Relaxed crystal structures

Ce2Fe12Co5 (R-3m), relaxed in r2SCAN:
{"group": "R-3m", "cell": {"a": 8.492, "c": 12.457}, "sites": [["Ce", "6c", 0, 0, 0.3478], ["Fe", "18f", 0.293, 0, 0], ["Fe", "18h", 0.1622, 0.8378, 0.1741], ["Co", "6c", 0, 0, 0.0922], ["Co", "9d", 0.5, 0, 0.5]]}

Th (Fm-3m), no spin, relaxed in r2SCAN:
{"group": "Fm-3m", "cell": {"a": 5.04}, "sites": [["Th", "4a", 0, 0, 0]]}

Fe4CoAlB2 (I4/mcm), relaxed in r2SCAN:
{"group": "I4/mcm", "cell": {"a": 5.596, "c": 10.357}, "sites": [["Fe", "16l", 0.1644, 0.6644, 0.1359], ["Co", "4c", 0, 0, 0], ["Al", "4a", 0, 0, 0.25], ["B", "8h", 0.3796, 0.8796, 0]]}

Ce (Fm-3m), no spin, relaxed in r2SCAN:
{"group": "Fm-3m", "cell": {"a": 4.664}, "sites": [["Ce", "4a", 0, 0, 0]]}
